Relaxed point defects in Hf5Al2C3 (R-3m)

Each is one defect in a periodic cell, named by the atoms that it adds and removes. Nearby atoms may have rearranged, and its site needn't be the most stable one. Unless it was free, the lattice is the bulk crystal's, which may come from another functional.

One interstitial He atom (Al14C21HeHf35), relaxed in r2SCAN with the lattice free:
71
Lattice="-8.1958 -2.8391 -0.0001 6.5566 -5.6782 0 24.5875 -4.7317 17.0104" pbc="T T T"
Hf -3.279 -5.678 0.003
Hf 0.004 -5.682 0.003
Hf -1.634 -2.837 0.003
C -1.636 -6.626 1.385
C 1.642 -6.626 1.387
C 4.921 -6.624 1.387
C -3.276 -3.786 1.385
C 0.003 -3.786 1.385
C 3.28 -3.786 1.387
C 1.642 -0.947 1.387
Hf 3.282 -7.572 2.562
Hf 6.56 -7.572 2.562
Hf -1.636 -4.732 2.56
Hf 1.642 -4.733 2.562
Hf 4.92 -4.732 2.562
Hf 8.198 -4.733 2.562
Hf 3.281 -1.893 2.562
Al 4.916 -8.519 4.907
Al 8.195 -8.518 4.909
Al 3.281 -5.679 4.91
Al 6.561 -5.676 4.909
Al 9.839 -5.682 4.909
Al 4.923 -2.843 4.907
Al 8.2 -2.836 4.907
Hf 6.551 -7.57 7.231
Hf 9.84 -7.58 7.231
Hf 13.116 -7.572 7.239
Hf 16.393 -7.574 7.24
Hf 4.919 -4.731 7.239
Hf 8.204 -4.727 7.231
Hf 11.479 -4.733 7.24
C 9.838 -9.483 8.497
C 13.11 -9.463 8.473
C 8.198 -6.626 8.46
C 11.481 -6.621 8.473
C 14.757 -6.632 8.473
C 9.853 -3.777 8.497
C 13.099 -3.778 8.497
Hf 11.472 -8.502 9.741
Hf 14.743 -8.531 9.741
Hf 6.573 -5.677 9.716
Hf 9.833 -5.693 9.716
Hf 13.132 -5.684 9.741
Hf 16.385 -5.669 9.716
Hf 18.033 -8.519 9.759
Al 18.008 -11.051 12.08
Al 14.875 -10.475 12.083
He 18.033 -8.519 12.074
Al 13.116 -7.572 12.084
Al 20.24 -7.275 12.08
Al 15.853 -7.229 12.08
Al 17.917 -4.805 12.083
Al 14.75 -4.596 12.083
Hf 19.683 -11.362 14.439
Hf 14.746 -8.524 14.439
Hf 18.034 -8.518 14.431
Hf 19.672 -5.667 14.439
Hf 21.323 -8.511 14.461
Hf 24.591 -8.531 14.461
Hf 16.383 -5.672 14.461
C 21.312 -12.309 15.637
C 19.658 -9.456 15.615
C 22.951 -9.464 15.644
C 26.234 -9.461 15.637
C 18.035 -6.642 15.615
C 21.307 -6.622 15.637
C 24.605 -6.616 15.614
Hf 27.869 -10.41 17.008
Hf 16.393 -7.573 17.008
Hf 19.672 -7.57 17.008
Hf 26.231 -7.572 17.008

One interstitial N atom (Al14C21Hf35N), relaxed in r2SCAN with the lattice free:
71
Lattice="-8.1953 -2.8389 0 14.7515 -2.8389 0 24.5858 -4.7315 16.9589" pbc="T T T"
Hf 4.918 -2.861 0.006
Hf 11.484 -2.849 0.006
Hf -0.005 -0.007 0.006
C 0.002 -3.798 1.369
C 3.279 -3.799 1.39
C 6.558 -3.796 1.39
C 9.837 -3.797 1.368
C 13.116 -3.799 1.39
C 1.64 -0.959 1.368
C 4.919 -0.96 1.368
Hf 14.758 -4.75 2.545
Hf 8.203 -4.746 2.543
Hf 11.471 -4.748 2.543
Hf 3.279 -1.899 2.543
Hf 6.561 -1.898 2.545
Hf 9.829 -1.906 2.545
Hf 4.919 -4.744 2.683
Al 9.836 -5.691 4.893
Al 16.451 -5.726 4.897
Al 13.116 -5.622 4.897
N 4.919 -4.744 4.875
Al 8.138 -2.885 4.897
Al 11.393 -2.88 4.894
Al 14.82 -2.909 4.894
Al 4.936 -2.766 4.894
Hf 4.919 -4.744 7.071
Hf 11.467 -4.75 7.225
Hf 14.762 -4.753 7.224
Hf 8.207 -4.748 7.225
Hf 18.031 -4.734 7.225
Hf 21.313 -4.733 7.224
Hf 24.576 -4.747 7.224
C 14.754 -6.637 8.479
C 18.033 -6.639 8.453
C 21.308 -6.637 8.453
C 9.837 -3.797 8.479
C 13.116 -3.796 8.453
C 16.391 -3.798 8.479
C 19.672 -3.799 8.479
Hf 9.836 -5.69 9.726
Hf 13.114 -5.688 9.721
Hf 16.395 -5.691 9.721
Hf 19.671 -5.702 9.697
Hf 22.947 -5.692 9.721
Hf 26.237 -5.685 9.697
Hf 14.743 -2.846 9.697
Al 19.671 -7.583 12.037
Al 22.931 -7.582 12.043
Al 26.237 -7.568 12.043
Al 18.04 -4.76 12.043
Al 14.753 -4.735 12.043
Al 21.302 -4.749 12.043
Al 24.596 -4.749 12.043
Hf 24.588 -8.529 14.385
Hf 27.867 -8.532 14.389
Hf 16.39 -5.69 14.389
Hf 19.675 -5.691 14.392
Hf 22.95 -5.688 14.389
Hf 26.225 -5.687 14.392
Hf 29.503 -5.694 14.392
C 29.505 -9.476 15.575
C 18.029 -6.636 15.566
C 21.312 -6.634 15.566
C 24.589 -6.637 15.566
C 27.867 -6.64 15.566
C 31.144 -6.635 15.566
C 34.421 -6.638 15.566
Hf 19.671 -7.583 16.945
Hf 22.948 -7.582 16.946
Hf 26.229 -7.583 16.946
Hf 32.782 -7.585 16.946

One interstitial Ni atom (Al14C21Hf35Ni), relaxed in r2SCAN with the lattice free:
71
Lattice="-8.1983 -2.84 0 14.757 -2.84 0 24.5949 -4.7333 16.9834" pbc="T T T"
C -3.274 -3.786 1.37
C -0.011 -3.773 1.354
C 3.281 -3.79 1.37
C 6.555 -3.807 1.354
C 9.86 -3.783 1.354
C 13.12 -3.787 1.377
C 1.64 -0.945 1.37
Hf 1.607 -4.712 2.506
Hf 8.238 -4.715 2.506
Hf 3.282 -1.894 2.535
Hf 6.559 -1.936 2.506
Hf 4.914 -4.753 2.593
Hf 11.501 -4.731 2.593
Hf 14.747 -4.718 2.593
Al 13.258 -6.067 4.895
Al 9.705 -5.762 4.896
Al 16.537 -5.757 4.896
Al 6.827 -5.367 4.895
Ni 13.12 -3.787 4.935
Al 8.201 -2.841 4.896
Al 11.076 -2.768 4.895
Al 4.918 -2.683 4.896
Hf 4.911 -4.753 7.175
Hf 11.502 -4.734 7.175
Hf 14.748 -4.715 7.175
Hf 18.039 -4.734 7.24
Hf 16.36 -7.552 7.274
Hf 21.318 -4.779 7.274
Hf 8.24 -4.711 7.274
C 14.747 -6.618 8.498
C 18.033 -6.627 8.478
C 21.316 -6.643 8.498
C 9.855 -3.782 8.498
C 13.12 -3.787 8.462
C 16.402 -3.783 8.478
C 19.681 -3.792 8.478
Hf 9.859 -5.679 9.728
Hf 13.115 -5.671 9.714
Hf 16.389 -5.666 9.728
Hf 19.671 -5.697 9.728
Hf 26.248 -5.682 9.714
Hf 14.753 -2.85 9.713
Hf 22.958 -5.681 9.758
Al 16.426 -7.563 12.057
Al 19.683 -7.587 12.056
Al 22.954 -7.602 12.057
Al 26.246 -7.564 12.056
Al 14.746 -4.731 12.056
Al 18.039 -4.734 12.057
Al 21.295 -4.717 12.057
Hf 24.597 -8.519 14.404
Hf 27.874 -8.52 14.41
Hf 16.398 -5.682 14.404
Hf 19.68 -5.681 14.404
Hf 22.958 -5.681 14.4
Hf 26.239 -5.679 14.41
Hf 29.517 -5.684 14.41
C 29.517 -9.47 15.578
C 18.039 -6.627 15.579
C 21.32 -6.626 15.578
C 24.595 -6.627 15.578
C 27.877 -6.627 15.583
C 31.156 -6.628 15.579
C 34.435 -6.627 15.579
Hf 32.796 -7.574 16.949
Hf 19.689 -7.572 16.969
Hf 22.956 -7.568 16.976
Hf 26.23 -7.566 16.969
Hf 29.513 -7.584 16.969
Hf 36.081 -7.575 16.976
Hf 24.593 -4.739 16.976

One interstitial O atom (Al14C21Hf35O), relaxed in r2SCAN with the lattice free:
71
Lattice="-1.6382 -8.5109 -0.0188 4.9191 -14.1857 -0.0298 -8.1952 23.6798 17.1174" pbc="T T T"
Hf 3.297 -16.998 -0.016
Hf 1.654 -14.158 -0.013
Hf 0.017 -11.321 0.014
Hf 3.291 -11.324 -0.003
Hf -1.621 -8.484 0.001
Hf 1.653 -8.484 -0.003
Hf 0.014 -5.645 0.007
C 1.656 -17.944 1.365
C 3.295 -15.108 1.369
C 1.654 -12.27 1.377
C 0.016 -9.432 1.386
C -1.623 -6.596 1.387
C 1.654 -6.596 1.387
C 0.013 -3.758 1.398
Hf 1.655 -16.054 2.543
Hf 0.015 -13.22 2.555
Hf 1.658 -10.38 2.564
Hf 0.015 -7.543 2.567
Hf -1.625 -4.707 2.573
Hf 0.013 -1.867 2.584
Hf -1.627 0.968 2.58
Al 0.021 -11.341 4.9
Al -1.638 -8.482 4.909
Al 1.659 -8.483 4.91
Al 0.024 -5.661 4.914
Al -1.646 -2.816 4.918
Al -3.253 0.015 4.928
Al -1.628 2.837 4.934
Hf 0.006 -7.55 7.238
Hf -1.623 -4.723 7.243
Hf 0.009 -1.879 7.239
Hf -3.266 -1.877 7.262
Hf -4.893 0.949 7.261
Hf -1.628 0.957 7.275
Hf -3.264 3.787 7.256
C -1.629 -6.608 8.491
C -3.263 -3.771 8.48
C 0.028 -3.785 8.473
C -1.634 -0.937 8.518
C -3.259 1.89 8.526
C -4.923 4.734 8.487
C -3.261 7.576 8.535
Hf -1.579 -2.849 9.721
Hf -4.903 2.849 9.739
Hf -3.312 5.662 9.733
Hf -3.266 0.005 9.788
Hf 0.001 0.006 9.761
Hf -1.627 2.87 9.767
Hf -4.901 8.511 9.779
Al -3.27 -2.516 11.856
Al -1.446 1.155 12.124
Al -3.346 3.734 12.122
Al -4.945 6.621 12.123
Al -6.49 9.407 12.135
Al -3.464 9.644 12.142
Al -4.795 12.342 12.135
O -3.257 -1.753 13.423
Hf -3.259 0.043 14.51
Hf -4.905 2.903 14.538
Hf -6.513 5.742 14.533
Hf -3.239 5.756 14.528
Hf -4.915 8.589 14.541
Hf -6.561 11.428 14.535
Hf -6.549 17.082 14.548
C -4.911 4.79 15.715
C -6.543 7.629 15.711
C -3.258 7.635 15.72
C -8.178 10.477 15.724
C -4.891 10.457 15.726
C -6.541 13.307 15.729
C -8.177 16.161 15.732

One interstitial F atom (Al14C21FHf35), relaxed in r2SCAN with the lattice free:
71
Lattice="-8.1973 -2.8396 0 6.5578 -5.6792 0 24.592 -4.7326 16.9788" pbc="T T T"
C -1.653 -6.655 1.394
C 1.645 -6.647 1.354
C 4.921 -6.628 1.394
C -3.279 -3.809 1.354
C 0.002 -3.806 1.35
C 3.297 -3.815 1.394
C 1.64 -0.963 1.354
Hf 3.275 -7.603 2.544
Hf 6.574 -7.6 2.53
Hf 1.628 -4.76 2.53
Hf 8.212 -4.752 2.545
Hf -1.637 -4.737 2.53
Hf 3.274 -1.903 2.545
Hf 4.92 -4.753 2.644
Al 8.239 -8.647 4.901
Al 4.993 -8.45 4.901
Al 7.007 -5.983 4.904
Al 2.803 -5.948 4.904
Al 9.84 -5.702 4.897
F 4.927 -4.75 4.879
Al 8.086 -2.837 4.901
Al 4.943 -2.334 4.904
Hf 4.92 -4.752 7.12
Hf 9.825 -7.581 7.238
Hf 11.475 -4.77 7.238
Hf 8.217 -4.746 7.237
Hf 6.573 -7.607 7.256
Hf 13.124 -7.573 7.256
Hf 16.378 -7.596 7.256
C 9.857 -9.495 8.458
C 13.101 -9.496 8.457
C 11.476 -6.651 8.503
C 8.196 -6.641 8.503
C 14.757 -6.645 8.515
C 9.845 -3.806 8.503
C 13.118 -3.786 8.457
Hf 11.477 -8.548 9.716
Hf 14.75 -8.546 9.74
Hf 18.045 -8.535 9.716
Hf 6.553 -5.693 9.715
Hf 9.839 -5.699 9.74
Hf 13.115 -5.689 9.74
Hf 16.407 -5.702 9.74
Al 14.738 -10.439 12.06
Al 18.039 -10.412 12.06
Al 13.104 -7.6 12.058
Al 16.411 -7.6 12.058
Al 19.676 -7.592 12.054
Al 18.052 -4.765 12.06
Al 14.757 -4.736 12.058
Hf 19.676 -11.379 14.405
Hf 14.758 -8.538 14.405
Hf 18.036 -8.538 14.407
Hf 21.314 -8.539 14.407
Hf 24.594 -8.539 14.403
Hf 16.396 -5.699 14.405
Hf 19.677 -5.7 14.407
C 21.315 -12.325 15.582
C 19.678 -9.488 15.58
C 22.954 -9.485 15.581
C 26.234 -9.486 15.581
C 18.033 -6.646 15.58
C 21.316 -6.643 15.58
C 24.595 -6.645 15.581
Hf 21.313 -10.437 16.976
Hf 24.591 -10.434 16.96
Hf 27.879 -10.431 16.976
Hf 19.676 -7.592 16.962
Hf 22.954 -7.588 16.96
Hf 26.237 -7.594 16.96
Hf 24.591 -4.748 16.977
